Relaxed structures: In0.1875Ga0.8125As/In0.6875Ga0.3125As0.5P0.5 on GaAs(001)

Each layer is strained to the substrate's lattice, and an alloy is one quasirandom cell.

Bulk In0.6875Ga0.3125As0.5P0.5, strained in its (001) plane (8 As, 5 Ga, 11 In and 8 P atoms), relaxed in r2SCAN+rVV10:
32
Lattice="7.9917 0 0 0 7.9917 0 0 0 12.095" pbc="T T T"
In 7.986 7.959 0.645
In 0.037 4.034 0.702
In 4.006 7.906 0.707
In 3.962 4.088 0.763
P 1.98 4.02 2.29
As 6.006 7.872 2.344
As 1.988 7.987 2.268
As 6.015 4.116 2.375
In 2.023 2.039 3.816
In 5.967 1.981 3.872
In 1.97 5.972 3.857
Ga 6.029 6.013 3.914
P 7.918 6.068 5.32
As 0.031 1.906 5.436
As 4.066 5.98 5.399
As 3.96 2.018 5.532
Ga 0.053 7.895 6.802
Ga 3.989 4.042 6.91
In 0.004 4.068 6.85
Ga 3.94 7.949 6.853
P 5.908 4.017 8.245
P 1.983 7.86 8.228
As 6.009 7.969 8.159
P 2.077 4.111 8.312
In 1.979 1.973 9.694
In 6.023 2.02 9.74
Ga 2.008 6 9.735
In 5.976 5.973 9.799
P 0.111 5.978 11.166
P 3.877 5.99 11.19
P 0.008 2.018 11.279
As 3.998 2.009 11.319

A superlattice of the two layers (38 As, 26 Ga, 22 In and 10 P atoms), relaxed in r2SCAN:
96
Lattice="7.9917 0 0 0 7.9917 0 0 0 35.5712" pbc="T T T"
Ga 4.018 4.018 0.799
Ga 7.96 4.051 0.815
In 7.974 7.934 0.801
Ga 4.012 7.97 0.782
As 2.015 4.032 2.199
As 5.969 4.013 2.251
As 2.108 7.974 2.274
As 5.882 7.99 2.311
Ga 2.048 2.023 3.62
Ga 5.943 2.017 3.665
Ga 2.056 5.984 3.672
Ga 5.935 5.988 3.688
As 0.011 2.002 4.945
As 0.003 5.999 4.966
As 3.985 2.013 5.144
As 3.991 5.987 5.175
In 0.004 0.01 6.578
Ga 3.992 0.01 6.584
In 0.003 3.995 6.579
Ga 3.993 3.993 6.579
As 2.092 0.005 8.104
As 5.9 0.006 8.099
As 2.106 3.996 8.086
As 5.887 3.995 8.081
Ga 2.055 2.011 9.493
Ga 5.936 2.012 9.492
Ga 2.054 5.985 9.491
Ga 5.937 5.984 9.49
As 0.001 2.082 10.802
As 0.001 5.913 10.808
As 3.995 1.994 10.974
As 3.993 6.002 10.977
In 0.002 0.007 12.335
Ga 0.006 3.993 12.301
Ga 3.995 0.004 12.395
Ga 3.991 3.996 12.367
As 6.011 3.994 13.735
As 1.981 3.989 13.761
As 2.075 0.013 13.874
As 5.917 0.007 13.865
Ga 2.013 2.03 15.246
Ga 5.982 2.041 15.206
Ga 2.004 5.967 15.203
Ga 5.987 5.956 15.19
As 7.971 2.02 16.607
As 4.02 2.054 16.639
As 4.003 5.935 16.584
As 7.985 5.977 16.576
In 4.037 7.963 18.168
In 7.95 7.98 18.206
In 4.003 4.027 18.321
In 7.987 4.013 18.265
As 2.016 0.002 19.74
P 1.982 4.008 19.79
As 5.974 7.894 19.886
As 6.014 4.089 19.956
In 2.024 2.03 21.316
In 1.982 5.977 21.337
In 5.966 1.968 21.442
Ga 6.017 6.021 21.435
P 7.929 6.071 22.807
As 4.057 5.978 22.906
As 0.051 1.901 22.954
As 3.941 2.015 23.052
In 0.01 4.074 24.346
Ga 0.06 7.886 24.299
Ga 3.985 4.042 24.413
Ga 3.935 7.944 24.354
As 6.011 7.965 25.639
P 5.91 4.016 25.738
P 1.982 7.855 25.717
P 2.079 4.11 25.811
In 1.982 1.963 27.175
In 6.021 2.01 27.221
Ga 2.012 6.005 27.214
In 5.976 5.977 27.283
P 0.117 5.979 28.63
P 0.011 2.006 28.748
P 3.874 6.016 28.662
As 3.996 1.973 28.8
In 0.051 4.031 30.243
In 0.004 7.95 30.204
In 3.946 4.086 30.275
In 3.997 7.894 30.326
P 1.993 4.023 31.822
As 5.999 4.126 31.851
As 6.038 7.847 31.919
As 1.959 7.978 31.875
In 5.986 2.014 33.346
In 2.012 2.067 33.374
In 1.949 5.937 33.436
Ga 6.043 5.955 33.453
P 7.896 5.885 34.904
As 4.084 5.986 34.923
As 4.007 2.004 35.009
As 7.986 2.104 34.963
